Crystal record: Hf4NiZn (Cmmm)

This crystal was modelled from Hf4PdZn (Cmmm; itself a constructed crystal) by replacing Pd by Ni.

Method
r2SCAN: meta-GGA DFT, gave the structure
HSE06: hybrid DFT, relaxed for itself
PBEsol: plane-wave DFT, relaxed for itself
MACE-MPA-0: machine-learned potential, relaxed for itself

Computing times, on virtual CPUs of a shared AMD EPYC server
Method | k-points | One run
r2SCAN | 9×9×8 | 93 s on 1 CPU
PBEsol | 9×9×8 | 54 s on 1 CPU
r2SCAN (second run) | 9×9×8 | 73 s on 1 CPU
HISS | 7×7×7 | 42 s on 8 CPUs
HSE06 | 7×7×7 | 41 s on 8 CPUs
MACE-MPA-0 | n/a | under 1 s on 1 CPU
PBEsol+DMFT (w2dynamics) | 8×8×8 | not given
One run is the wall time to compute the 6-atom cell from scratch, at fixed geometry with those k-points, plus any analysis of its bands, orbitals and charges, which differs between methods. DMFT's k-points and times are for primitive cells, which can have fewer atoms, and one run covers its bands and all the iterations of its loop.

The properties listed below are for a state with no moment on Ni. HSE06 tends to make a metal's bands too wide and its moments too large, so a GGA is often nearer to measurement. The density of states is a broadened average over interpolated bands, and can be 20% or more from the value at the Fermi level itself.

Properties
Property | r2SCAN | HSE06 | PBEsol | MACE-MPA-0
Formation energy (eV/atom) | −0.227 | −0.208 | −0.234 | −0.216
Volume per atom (Å³) | 18.61 | 18.95 | 18.16 | 18.93
Bulk modulus (GPa) | n/a | n/a | 131 | 112
Density of states at E_F (states/eV per atom) | 0.54 | 0.33 | 0.55 | n/a
Shear modulus (GPa) | n/a | n/a | 55 | 49
Debye temperature from elasticity (K) | n/a | n/a | 263 | 249
Highest phonon at Γ (cm⁻¹) | 184 | 183 | 185 | 161

It has no band gap in r2SCAN. It has none in HISS or HSE06 either. Dynamical mean-field theory (PBEsol+DMFT in w2dynamics; U = 8.5 eV and J = 0.93 eV on Ni d) describes the paramagnet at 600 K. Such results depend on U and J. The paramagnet is a Fermi liquid. It has a mass enhancement of 1.1 and no large unscreened d moment.

Stability
At 0 K, r2SCAN finds no imaginary vibration at the zone centre, though HSE06 finds a vibration that is very soft or unstable.

Structure
The crystal is orthorhombic (Cmmm). Its primitive cell in POSCAR format:
Hf4NiZn
1.0
2.2312 -5.6011 0
2.2312 5.6011 0
0 0 4.4686
Zn Ni Hf
1 1 4
Direct
0.5 0.5 0.5
0 0 0
0.6555 0.3445 0
0.3445 0.6555 0
0.8437 0.1563 0.5
0.1563 0.8437 0.5